Relaxed structures from a DFT study of the reaction Al (adatom) + Si (top layer) → Al (top layer) + Si (adatom) (incorporation of an adatom) on clean Si(001)-2×1, strained by −1.5% in its plane

They can include metastable forms and reference structures, such as a clean host or a free molecule. Learned potentials proposed many of the starting structures, and made any amorphous part.

A slab (AlH32Si112, net moment 1 μB), relaxed in r2SCAN+rVV10 with the first 64 atoms held:
145
Lattice="15.1441 0 0 0 15.1441 0 0 0 25" pbc="T T F"
H 1.893 0.771 6
H 5.679 0.771 6
H 9.465 0.771 6
H 13.251 0.771 6
H 1.893 3.015 6
H 5.679 3.015 6
H 9.465 3.015 6
H 13.251 3.015 6
H 1.893 4.557 6
H 5.679 4.557 6
H 9.465 4.557 6
H 13.251 4.557 6
H 1.893 6.801 6
H 5.679 6.801 6
H 9.465 6.801 6
H 13.251 6.801 6
H 1.893 8.343 6
H 5.679 8.343 6
H 9.465 8.343 6
H 13.251 8.343 6
H 1.893 10.587 6
H 5.679 10.587 6
H 9.465 10.587 6
H 13.251 10.587 6
H 1.893 12.129 6
H 5.679 12.129 6
H 9.465 12.129 6
H 13.251 12.129 6
H 1.893 14.373 6
H 5.679 14.373 6
H 9.465 14.373 6
H 13.251 14.373 6
Si 1.893 1.893 6.98
Si 5.679 1.893 6.98
Si 9.465 1.893 6.98
Si 13.251 1.893 6.98
Si 1.893 5.679 6.98
Si 5.679 5.679 6.98
Si 9.465 5.679 6.98
Si 13.251 5.679 6.98
Si 1.893 9.465 6.98
Si 5.679 9.465 6.98
Si 9.465 9.465 6.98
Si 13.251 9.465 6.98
Si 1.893 13.251 6.98
Si 5.679 13.251 6.98
Si 9.465 13.251 6.98
Si 13.251 13.251 6.98
Si 0 1.893 8.354
Si 3.786 1.893 8.354
Si 7.572 1.893 8.354
Si 11.358 1.893 8.354
Si 0 5.679 8.354
Si 3.786 5.679 8.354
Si 7.572 5.679 8.354
Si 11.358 5.679 8.354
Si 0 9.465 8.354
Si 3.786 9.465 8.354
Si 7.572 9.465 8.354
Si 11.358 9.465 8.354
Si 0 13.251 8.354
Si 3.786 13.251 8.354
Si 7.572 13.251 8.354
Si 11.358 13.251 8.354
Si 3.795 0.004 9.716
Si 7.535 0.004 9.717
Si 3.846 3.786 9.723
Si 7.558 3.786 9.724
Si 11.42 3.786 9.728
Si 15.122 3.786 9.732
Si 3.795 7.568 9.717
Si 7.535 7.568 9.717
Si 11.388 7.576 9.738
Si 15.075 7.575 9.738
Si 3.838 11.358 9.714
Si 7.563 11.358 9.716
Si 11.426 11.358 9.73
Si 15.099 11.358 9.723
Si 11.39 15.14 9.737
Si 15.075 15.141 9.739
Si 1.866 0 11.011
Si 1.921 3.786 11.005
Si 9.492 3.786 11.006
Si 1.865 7.57 11.011
Si 9.453 7.582 11.018
Si 1.898 11.358 10.974
Si 9.496 11.359 10.999
Si 9.454 15.134 11.017
Si 5.66 0.039 11.141
Si 5.66 7.534 11.141
Si 5.706 3.787 11.183
Si 13.274 3.786 11.208
Si 13.226 7.598 11.239
Si 5.704 11.359 11.157
Si 13.27 11.359 11.227
Si 13.225 15.119 11.238
Si 9.463 1.892 12.349
Si 1.844 9.483 12.323
Si 1.843 13.232 12.324
Si 1.891 1.894 12.357
Si 1.89 5.677 12.359
Si 9.463 5.679 12.351
Si 9.465 9.48 12.354
Si 9.464 13.237 12.354
Si 5.712 9.428 12.516
Si 5.711 13.29 12.516
Si 5.679 1.9 12.601
Si 13.237 1.89 12.633
Si 5.679 5.673 12.6
Si 13.236 5.683 12.633
Si 13.24 9.497 12.694
Si 13.239 13.221 12.693
Si 3.722 9.48 13.741
Si 3.721 13.237 13.74
Si 7.659 9.37 13.821
Si 7.658 13.348 13.821
Si 0.093 1.788 13.902
Si 7.659 1.782 13.88
Si 3.698 2.021 13.892
Si 11.24 1.994 13.911
Si 3.699 5.553 13.892
Si 11.241 5.579 13.912
Si 0.092 5.782 13.903
Si 7.657 5.79 13.883
Si 0.151 9.425 13.941
Si 0.15 13.291 13.942
Si 11.203 9.625 13.962
Si 11.203 13.093 13.962
Si 2.784 0.033 14.622
Si 0.997 3.786 14.642
Si 8.545 3.786 14.635
Si 2.784 7.541 14.622
Si 10.328 7.59 14.634
Si 10.326 15.127 14.634
Si 8.109 11.359 15.004
Si 0.83 11.358 15.128
Si 3.321 11.359 15.096
Si 8.099 7.598 15.344
Si 8.097 15.119 15.346
Si 3.216 3.787 15.399
Si 10.754 3.786 15.398
Si 0.587 7.58 15.372
Si 0.587 15.137 15.373
Si 10.594 11.359 15.532
Al 5.764 11.358 15.82

A slab (AlH32Si112, net moment 1 μB), relaxed in r2SCAN+rVV10 with the first 64 atoms held:
145
Lattice="15.1441 0 0 0 15.1441 0 0 0 25" pbc="T T F"
H 1.893 0.771 6
H 5.679 0.771 6
H 9.465 0.771 6
H 13.251 0.771 6
H 1.893 3.015 6
H 5.679 3.015 6
H 9.465 3.015 6
H 13.251 3.015 6
H 1.893 4.557 6
H 5.679 4.557 6
H 9.465 4.557 6
H 13.251 4.557 6
H 1.893 6.801 6
H 5.679 6.801 6
H 9.465 6.801 6
H 13.251 6.801 6
H 1.893 8.343 6
H 5.679 8.343 6
H 9.465 8.343 6
H 13.251 8.343 6
H 1.893 10.587 6
H 5.679 10.587 6
H 9.465 10.587 6
H 13.251 10.587 6
H 1.893 12.129 6
H 5.679 12.129 6
H 9.465 12.129 6
H 13.251 12.129 6
H 1.893 14.373 6
H 5.679 14.373 6
H 9.465 14.373 6
H 13.251 14.373 6
Si 1.893 1.893 6.98
Si 5.679 1.893 6.98
Si 9.465 1.893 6.98
Si 13.251 1.893 6.98
Si 1.893 5.679 6.98
Si 5.679 5.679 6.98
Si 9.465 5.679 6.98
Si 13.251 5.679 6.98
Si 1.893 9.465 6.98
Si 5.679 9.465 6.98
Si 9.465 9.465 6.98
Si 13.251 9.465 6.98
Si 1.893 13.251 6.98
Si 5.679 13.251 6.98
Si 9.465 13.251 6.98
Si 13.251 13.251 6.98
Si 0 1.893 8.354
Si 3.786 1.893 8.354
Si 7.572 1.893 8.354
Si 11.358 1.893 8.354
Si 0 5.679 8.354
Si 3.786 5.679 8.354
Si 7.572 5.679 8.354
Si 11.358 5.679 8.354
Si 0 9.465 8.354
Si 3.786 9.465 8.354
Si 7.572 9.465 8.354
Si 11.358 9.465 8.354
Si 0 13.251 8.354
Si 3.786 13.251 8.354
Si 7.572 13.251 8.354
Si 11.358 13.251 8.354
Si 3.798 0.004 9.722
Si 3.853 3.791 9.731
Si 7.552 3.791 9.73
Si 11.402 3.793 9.739
Si 15.126 3.782 9.721
Si 3.8 7.565 9.717
Si 7.519 7.569 9.725
Si 11.381 7.564 9.722
Si 15.088 7.567 9.717
Si 3.845 11.363 9.718
Si 7.556 11.365 9.723
Si 11.422 11.365 9.72
Si 15.131 11.364 9.72
Si 7.523 15.138 9.739
Si 11.374 15.139 9.733
Si 15.07 15.139 9.733
Si 1.86 0.001 11.002
Si 1.919 3.783 11
Si 9.47 3.811 11.036
Si 1.868 7.57 11
Si 9.448 7.558 11.003
Si 1.921 11.359 11
Si 9.495 11.386 10.995
Si 9.452 15.123 11.039
Si 5.645 0.019 11.185
Si 5.714 3.804 11.209
Si 13.28 3.766 11.185
Si 5.647 7.559 11.171
Si 13.236 7.552 11.177
Si 5.699 11.376 11.178
Si 13.285 11.368 11.18
Si 13.21 15.119 11.214
Si 9.462 1.897 12.344
Si 1.898 5.676 12.342
Si 1.902 9.464 12.345
Si 9.516 9.475 12.277
Si 1.879 13.251 12.345
Si 1.89 1.893 12.35
Si 9.472 5.709 12.413
Si 9.459 13.228 12.418
Si 5.64 9.457 12.549
Si 5.676 1.908 12.617
Si 13.247 1.876 12.615
Si 5.689 5.703 12.644
Si 13.267 5.653 12.597
Si 13.296 9.464 12.555
Si 5.654 13.275 12.598
Si 13.218 13.222 12.655
Si 7.676 9.502 13.691
Si 11.306 9.491 13.765
Si 0.092 1.773 13.895
Si 7.673 1.83 13.883
Si 3.686 2.012 13.895
Si 11.25 1.951 13.88
Si 11.291 5.538 13.877
Si 3.686 5.571 13.892
Si 0.103 5.783 13.881
Si 0.103 9.347 13.88
Si 3.697 9.582 13.888
Si 3.677 13.146 13.883
Si 0.088 13.353 13.894
Si 7.633 13.421 13.873
Si 7.662 5.809 13.99
Si 11.241 13.083 14.01
Si 2.791 0.006 14.631
Si 0.988 3.779 14.631
Si 2.795 7.579 14.625
Si 0.993 11.35 14.627
Si 8.611 3.805 14.666
Si 10.327 15.107 14.657
Si 10.792 7.555 14.901
Si 8.105 11.412 14.918
Si 8.442 7.764 15.106
Si 10.585 11.158 15.263
Si 8.114 0.043 15.376
Si 3.202 3.791 15.394
Si 10.823 3.75 15.365
Si 0.579 7.567 15.381
Si 3.211 11.363 15.385
Si 0.577 15.137 15.39
Al 8.76 9.842 16.602

A slab (AlH32Si112, net moment 1 μB), relaxed in r2SCAN+rVV10 with the first 64 atoms held:
145
Lattice="15.1441 0 0 0 15.1441 0 0 0 25" pbc="T T F"
H 1.893 0.771 6
H 5.679 0.771 6
H 9.465 0.771 6
H 13.251 0.771 6
H 1.893 3.015 6
H 5.679 3.015 6
H 9.465 3.015 6
H 13.251 3.015 6
H 1.893 4.557 6
H 5.679 4.557 6
H 9.465 4.557 6
H 13.251 4.557 6
H 1.893 6.801 6
H 5.679 6.801 6
H 9.465 6.801 6
H 13.251 6.801 6
H 1.893 8.343 6
H 5.679 8.343 6
H 9.465 8.343 6
H 13.251 8.343 6
H 1.893 10.587 6
H 5.679 10.587 6
H 9.465 10.587 6
H 13.251 10.587 6
H 1.893 12.129 6
H 5.679 12.129 6
H 9.465 12.129 6
H 13.251 12.129 6
H 1.893 14.373 6
H 5.679 14.373 6
H 9.465 14.373 6
H 13.251 14.373 6
Si 1.893 1.893 6.98
Si 5.679 1.893 6.98
Si 9.465 1.893 6.98
Si 13.251 1.893 6.98
Si 1.893 5.679 6.98
Si 5.679 5.679 6.98
Si 9.465 5.679 6.98
Si 13.251 5.679 6.98
Si 1.893 9.465 6.98
Si 5.679 9.465 6.98
Si 9.465 9.465 6.98
Si 13.251 9.465 6.98
Si 1.893 13.251 6.98
Si 5.679 13.251 6.98
Si 9.465 13.251 6.98
Si 13.251 13.251 6.98
Si 0 1.893 8.354
Si 3.786 1.893 8.354
Si 7.572 1.893 8.354
Si 11.358 1.893 8.354
Si 0 5.679 8.354
Si 3.786 5.679 8.354
Si 7.572 5.679 8.354
Si 11.358 5.679 8.354
Si 0 9.465 8.354
Si 3.786 9.465 8.354
Si 7.572 9.465 8.354
Si 11.358 9.465 8.354
Si 0 13.251 8.354
Si 3.786 13.251 8.354
Si 7.572 13.251 8.354
Si 11.358 13.251 8.354
Si 15.134 -0.001 9.713
Si 3.786 3.795 9.706
Si 7.524 3.789 9.727
Si 11.374 3.791 9.727
Si 15.087 3.788 9.716
Si 3.853 7.57 9.725
Si 7.568 7.565 9.748
Si 15.13 7.572 9.716
Si 3.818 11.366 9.733
Si 7.527 11.359 9.741
Si 11.362 11.363 9.74
Si 15.087 11.359 9.719
Si 3.823 15.135 9.698
Si 7.557 15.14 9.724
Si 11.416 15.14 9.729
Si 11.397 7.565 9.751
Si 1.918 0.002 11
Si 1.864 3.787 11.001
Si 9.45 3.785 11.028
Si 1.92 7.576 10.994
Si 1.872 11.362 10.997
Si 9.49 15.111 11.022
Si 5.632 3.824 11.14
Si 9.483 7.531 11.091
Si 9.439 11.354 11.063
Si 5.671 15.125 11.132
Si 13.296 -0.001 11.168
Si 13.234 3.794 11.172
Si 5.708 7.571 11.197
Si 13.288 7.574 11.177
Si 5.668 11.385 11.21
Si 13.23 11.362 11.178
Si 1.912 1.894 12.346
Si 9.53 1.874 12.334
Si 1.886 5.684 12.339
Si 1.889 9.468 12.339
Si 1.897 13.254 12.344
Si 9.455 9.46 12.417
Si 9.444 13.243 12.437
Si 5.599 1.898 12.461
Si 9.418 5.607 12.477
Si 13.303 1.896 12.565
Si 5.666 5.671 12.617
Si 13.266 5.682 12.591
Si 5.656 9.477 12.597
Si 13.264 9.468 12.586
Si 5.683 13.297 12.634
Si 13.277 13.259 12.587
Si 7.592 1.871 13.637
Si 11.338 1.766 13.838
Si 3.719 1.789 13.883
Si 0.115 2.002 13.877
Si 0.098 5.565 13.884
Si 3.677 5.806 13.877
Si 11.334 5.859 13.943
Si 11.317 9.302 13.907
Si 3.678 9.359 13.881
Si 7.604 9.504 13.902
Si 0.095 9.576 13.877
Si 0.104 13.142 13.884
Si 3.687 13.386 13.893
Si 11.32 13.419 13.887
Si 7.577 5.592 14.001
Si 7.646 13.449 13.976
Si 1.004 0 14.623
Si 2.811 3.79 14.613
Si 10.554 3.798 14.571
Si 0.984 7.572 14.624
Si 2.799 11.372 14.619
Si 10.576 11.37 14.606
Al 8.677 7.563 14.885
Si 8.291 11.44 14.958
Si 8.502 0.187 15.125
Si 8.267 3.636 15.107
Si 3.223 0.021 15.392
Si 10.886 0.047 15.403
Si 0.595 3.781 15.377
Si 3.199 7.58 15.387
Si 0.584 11.357 15.375
Si 11.056 7.589 15.519
Si 7.051 1.816 15.979

A slab (AlH32Si112, net moment 1 μB), relaxed in r2SCAN+rVV10 with the first 64 atoms held:
145
Lattice="15.1441 0 0 0 15.1441 0 0 0 25" pbc="T T F"
H 1.893 0.771 6
H 5.679 0.771 6
H 9.465 0.771 6
H 13.251 0.771 6
H 1.893 3.015 6
H 5.679 3.015 6
H 9.465 3.015 6
H 13.251 3.015 6
H 1.893 4.557 6
H 5.679 4.557 6
H 9.465 4.557 6
H 13.251 4.557 6
H 1.893 6.801 6
H 5.679 6.801 6
H 9.465 6.801 6
H 13.251 6.801 6
H 1.893 8.343 6
H 5.679 8.343 6
H 9.465 8.343 6
H 13.251 8.343 6
H 1.893 10.587 6
H 5.679 10.587 6
H 9.465 10.587 6
H 13.251 10.587 6
H 1.893 12.129 6
H 5.679 12.129 6
H 9.465 12.129 6
H 13.251 12.129 6
H 1.893 14.373 6
H 5.679 14.373 6
H 9.465 14.373 6
H 13.251 14.373 6
Si 1.893 1.893 6.98
Si 5.679 1.893 6.98
Si 9.465 1.893 6.98
Si 13.251 1.893 6.98
Si 1.893 5.679 6.98
Si 5.679 5.679 6.98
Si 9.465 5.679 6.98
Si 13.251 5.679 6.98
Si 1.893 9.465 6.98
Si 5.679 9.465 6.98
Si 9.465 9.465 6.98
Si 13.251 9.465 6.98
Si 1.893 13.251 6.98
Si 5.679 13.251 6.98
Si 9.465 13.251 6.98
Si 13.251 13.251 6.98
Si 0 1.893 8.354
Si 3.786 1.893 8.354
Si 7.572 1.893 8.354
Si 11.358 1.893 8.354
Si 0 5.679 8.354
Si 3.786 5.679 8.354
Si 7.572 5.679 8.354
Si 11.358 5.679 8.354
Si 0 9.465 8.354
Si 3.786 9.465 8.354
Si 7.572 9.465 8.354
Si 11.358 9.465 8.354
Si 0 13.251 8.354
Si 3.786 13.251 8.354
Si 7.572 13.251 8.354
Si 11.358 13.251 8.354
Si 3.818 0.001 9.707
Si 7.53 0.002 9.724
Si 11.381 -0.001 9.742
Si 15.129 0.009 9.707
Si 3.813 3.785 9.726
Si 11.383 3.785 9.733
Si 15.081 3.781 9.729
Si 3.831 7.573 9.71
Si 7.564 7.576 9.737
Si 11.401 7.574 9.747
Si 15.111 7.575 9.726
Si 15.115 11.348 9.698
Si 3.812 11.36 9.723
Si 7.535 11.355 9.734
Si 11.382 11.359 9.718
Si 7.552 3.782 9.754
Si 9.438 0.007 11.043
Si 1.871 3.785 10.998
Si 1.91 7.571 10.994
Si 9.465 11.347 11.029
Si 1.878 11.357 11.001
Si 1.905 15.142 11.002
Si 13.283 0.022 11.147
Si 9.484 3.782 11.071
Si 9.48 7.586 11.068
Si 13.264 11.318 11.126
Si 5.661 0.006 11.159
Si 5.667 3.781 11.19
Si 13.224 3.771 11.205
Si 5.685 7.577 11.158
Si 13.27 7.577 11.204
Si 5.663 11.366 11.181
Si 1.885 1.893 12.343
Si 1.888 5.68 12.34
Si 1.897 9.462 12.341
Si 1.871 13.249 12.346
Si 9.483 1.889 12.44
Si 9.506 5.679 12.43
Si 9.548 9.495 12.433
Si 9.386 13.237 12.376
Si 13.332 13.234 12.457
Si 5.65 1.879 12.596
Si 13.244 1.863 12.63
Si 5.647 5.693 12.575
Si 13.255 5.673 12.606
Si 5.65 9.465 12.571
Si 13.252 9.484 12.616
Si 5.626 13.27 12.581
Si 11.349 13.246 13.648
Si 7.61 1.72 13.9
Si 3.673 1.767 13.889
Si 0.094 2.002 13.883
Si 0.097 5.569 13.881
Si 3.681 5.8 13.88
Si 7.596 5.767 13.887
Si 11.321 5.837 13.95
Si 3.688 9.348 13.884
Si 7.619 9.473 13.858
Si 0.101 9.577 13.876
Si 0.065 13.134 13.883
Si 3.662 13.372 13.882
Si 7.56 13.472 13.906
Si 11.286 1.736 13.973
Si 11.328 9.417 14.003
Si 8.437 11.476 14.541
Si 2.802 3.786 14.616
Si 8.398 3.754 14.573
Si 0.985 7.574 14.627
Si 2.789 11.356 14.612
Si 0.962 15.134 14.624
Al 8.888 7.62 14.845
Si 10.683 3.794 14.918
Si 10.719 11.454 15.116
Si 10.448 14.966 15.134
Si 8.066 0.011 15.45
Si 0.588 3.787 15.376
Si 3.205 7.573 15.39
Si 0.572 11.357 15.375
Si 3.178 15.137 15.396
Si 11.208 7.602 15.549
Si 11.897 13.326 15.983

A slab (AlH32Si112, net moment 1 μB), relaxed in r2SCAN+rVV10 with the first 64 atoms held:
145
Lattice="15.1441 0 0 0 15.1441 0 0 0 25" pbc="T T F"
H 1.893 0.771 6
H 5.679 0.771 6
H 9.465 0.771 6
H 13.251 0.771 6
H 1.893 3.015 6
H 5.679 3.015 6
H 9.465 3.015 6
H 13.251 3.015 6
H 1.893 4.557 6
H 5.679 4.557 6
H 9.465 4.557 6
H 13.251 4.557 6
H 1.893 6.801 6
H 5.679 6.801 6
H 9.465 6.801 6
H 13.251 6.801 6
H 1.893 8.343 6
H 5.679 8.343 6
H 9.465 8.343 6
H 13.251 8.343 6
H 1.893 10.587 6
H 5.679 10.587 6
H 9.465 10.587 6
H 13.251 10.587 6
H 1.893 12.129 6
H 5.679 12.129 6
H 9.465 12.129 6
H 13.251 12.129 6
H 1.893 14.373 6
H 5.679 14.373 6
H 9.465 14.373 6
H 13.251 14.373 6
Si 1.893 1.893 6.98
Si 5.679 1.893 6.98
Si 9.465 1.893 6.98
Si 13.251 1.893 6.98
Si 1.893 5.679 6.98
Si 5.679 5.679 6.98
Si 9.465 5.679 6.98
Si 13.251 5.679 6.98
Si 1.893 9.465 6.98
Si 5.679 9.465 6.98
Si 9.465 9.465 6.98
Si 13.251 9.465 6.98
Si 1.893 13.251 6.98
Si 5.679 13.251 6.98
Si 9.465 13.251 6.98
Si 13.251 13.251 6.98
Si 0 1.893 8.354
Si 3.786 1.893 8.354
Si 7.572 1.893 8.354
Si 11.358 1.893 8.354
Si 0 5.679 8.354
Si 3.786 5.679 8.354
Si 7.572 5.679 8.354
Si 11.358 5.679 8.354
Si 0 9.465 8.354
Si 3.786 9.465 8.354
Si 7.572 9.465 8.354
Si 11.358 9.465 8.354
Si 0 13.251 8.354
Si 3.786 13.251 8.354
Si 7.572 13.251 8.354
Si 11.358 13.251 8.354
Si 3.792 0.002 9.715
Si 7.509 0.002 9.732
Si 11.36 -0.001 9.733
Si 15.103 0.009 9.698
Si 3.84 3.784 9.719
Si 7.574 3.782 9.745
Si 11.404 3.784 9.741
Si 15.106 3.781 9.736
Si 3.802 7.573 9.72
Si 7.542 7.577 9.744
Si 11.379 7.573 9.739
Si 15.085 7.575 9.72
Si 15.139 11.348 9.706
Si 3.838 11.361 9.715
Si 7.556 11.355 9.726
Si 11.403 11.359 9.726
Si 1.864 0 11.001
Si 9.423 0.005 11.042
Si 1.911 3.783 10.996
Si 1.867 7.571 10.999
Si 9.48 11.345 11.028
Si 1.917 11.357 11
Si 13.253 0.021 11.132
Si 9.5 3.78 11.072
Si 9.464 7.584 11.068
Si 13.293 11.317 11.142
Si 5.631 0.008 11.172
Si 5.699 3.781 11.174
Si 13.255 3.771 11.219
Si 5.655 7.578 11.172
Si 13.239 7.577 11.191
Si 5.693 11.369 11.166
Si 1.888 1.892 12.345
Si 1.889 5.675 12.34
Si 1.894 9.464 12.344
Si 1.87 13.25 12.343
Si 9.486 1.885 12.439
Si 9.507 5.677 12.43
Si 9.545 9.493 12.431
Si 9.386 13.234 12.377
Si 13.332 13.245 12.457
Si 5.655 1.893 12.596
Si 13.248 1.851 12.63
Si 5.651 5.682 12.571
Si 13.255 5.684 12.607
Si 5.648 9.479 12.569
Si 13.249 9.47 12.62
Si 5.627 13.261 12.578
Si 11.349 13.248 13.648
Si 7.614 1.724 13.9
Si 0.098 1.764 13.892
Si 3.679 2.011 13.889
Si 3.684 5.571 13.873
Si 0.096 5.791 13.882
Si 7.596 5.758 13.888
Si 11.321 5.841 13.95
Si 0.097 9.341 13.881
Si 7.616 9.48 13.855
Si 3.687 9.595 13.886
Si 3.662 13.15 13.876
Si 0.065 13.356 13.882
Si 7.559 13.469 13.907
Si 11.288 1.728 13.972
Si 11.325 9.409 14.003
Si 8.445 11.477 14.537
Si 2.774 0.01 14.623
Si 0.978 3.781 14.621
Si 8.412 3.753 14.575
Si 2.807 7.582 14.616
Si 0.967 11.354 14.615
Al 8.871 7.621 14.847
Si 10.697 3.791 14.916
Si 10.724 11.452 15.112
Si 10.443 14.961 15.137
Si 8.06 0.01 15.45
Si 3.197 3.795 15.379
Si 0.594 7.568 15.382
Si 3.187 11.374 15.382
Si 0.557 15.127 15.39
Si 11.191 7.601 15.554
Si 11.898 13.325 15.984

A slab (AlH32Si112, net moment 1 μB), relaxed in r2SCAN+rVV10 with the first 64 atoms held:
145
Lattice="15.1441 0 0 0 15.1441 0 0 0 25" pbc="T T F"
H 1.893 0.771 6
H 5.679 0.771 6
H 9.465 0.771 6
H 13.251 0.771 6
H 1.893 3.015 6
H 5.679 3.015 6
H 9.465 3.015 6
H 13.251 3.015 6
H 1.893 4.557 6
H 5.679 4.557 6
H 9.465 4.557 6
H 13.251 4.557 6
H 1.893 6.801 6
H 5.679 6.801 6
H 9.465 6.801 6
H 13.251 6.801 6
H 1.893 8.343 6
H 5.679 8.343 6
H 9.465 8.343 6
H 13.251 8.343 6
H 1.893 10.587 6
H 5.679 10.587 6
H 9.465 10.587 6
H 13.251 10.587 6
H 1.893 12.129 6
H 5.679 12.129 6
H 9.465 12.129 6
H 13.251 12.129 6
H 1.893 14.373 6
H 5.679 14.373 6
H 9.465 14.373 6
H 13.251 14.373 6
Si 1.893 1.893 6.98
Si 5.679 1.893 6.98
Si 9.465 1.893 6.98
Si 13.251 1.893 6.98
Si 1.893 5.679 6.98
Si 5.679 5.679 6.98
Si 9.465 5.679 6.98
Si 13.251 5.679 6.98
Si 1.893 9.465 6.98
Si 5.679 9.465 6.98
Si 9.465 9.465 6.98
Si 13.251 9.465 6.98
Si 1.893 13.251 6.98
Si 5.679 13.251 6.98
Si 9.465 13.251 6.98
Si 13.251 13.251 6.98
Si 0 1.893 8.354
Si 3.786 1.893 8.354
Si 7.572 1.893 8.354
Si 11.358 1.893 8.354
Si 0 5.679 8.354
Si 3.786 5.679 8.354
Si 7.572 5.679 8.354
Si 11.358 5.679 8.354
Si 0 9.465 8.354
Si 3.786 9.465 8.354
Si 7.572 9.465 8.354
Si 11.358 9.465 8.354
Si 0 13.251 8.354
Si 3.786 13.251 8.354
Si 7.572 13.251 8.354
Si 11.358 13.251 8.354
Si 3.804 0.006 9.734
Si 7.504 0 9.726
Si 15.098 0.007 9.738
Si 3.831 3.781 9.711
Si 7.586 3.777 9.709
Si 11.407 3.786 9.726
Si 15.127 3.78 9.718
Si 3.797 7.57 9.73
Si 7.538 7.582 9.715
Si 11.366 7.575 9.725
Si 15.08 7.573 9.723
Si 3.833 11.362 9.726
Si 7.547 11.351 9.744
Si 11.405 11.358 9.731
Si 15.138 11.359 9.733
Si 11.375 15.142 9.722
Si 1.881 0.025 11.041
Si 1.912 3.806 11.009
Si 9.494 3.807 11.038
Si 1.856 7.595 11.016
Si 9.443 7.571 11.032
Si 1.925 11.346 11.037
Si 9.484 11.334 11.038
Si 9.435 15.137 10.996
Si 5.719 3.729 11.112
Si 5.681 7.604 11.149
Si 13.277 3.778 11.167
Si 13.215 7.588 11.176
Si 5.676 11.35 11.199
Si 13.278 11.369 11.175
Si 5.648 15.133 11.205
Si 13.224 15.137 11.184
Si 9.47 1.884 12.345
Si 1.927 1.946 12.396
Si 5.725 5.641 12.423
Si 1.814 5.692 12.353
Si 9.46 5.699 12.411
Si 9.481 9.441 12.41
Si 1.914 9.455 12.404
Si 1.906 13.26 12.364
Si 9.465 13.251 12.358
Si 5.708 1.894 12.613
Si 13.238 1.886 12.589
Si 13.207 5.672 12.553
Si 5.602 9.46 12.626
Si 13.252 9.491 12.587
Si 5.681 13.24 12.629
Si 13.259 13.254 12.608
Si 3.758 5.659 13.642
Si 7.685 1.74 13.902
Si 0.071 1.785 13.882
Si 3.75 2.001 13.944
Si 11.266 1.992 13.886
Si 7.554 5.627 13.884
Si 11.282 5.621 13.895
Si 15.14 5.861 13.866
Si 0.074 9.358 13.878
Si 7.584 9.518 13.878
Si 11.301 9.525 13.903
Si 3.698 13.11 13.917
Si 11.274 13.147 13.892
Si 0.105 13.356 13.889
Si 7.669 13.397 13.912
Si 3.645 9.418 13.989
Si 8.613 3.72 14.588
Si 0.794 3.846 14.595
Si 0.981 11.341 14.637
Si 8.62 11.428 14.607
Si 10.371 15.14 14.639
Si 2.82 15.127 14.664
Al 8.575 7.568 14.856
Si 2.86 7.431 15.083
Si 10.976 7.569 15.139
Si 3.078 3.929 15.166
Si 0.596 0.007 15.365
Si 8.157 0 15.426
Si 10.813 3.796 15.354
Si 0.481 7.585 15.398
Si 3.188 11.309 15.38
Si 10.822 11.348 15.362
Si 4.304 5.806 15.969
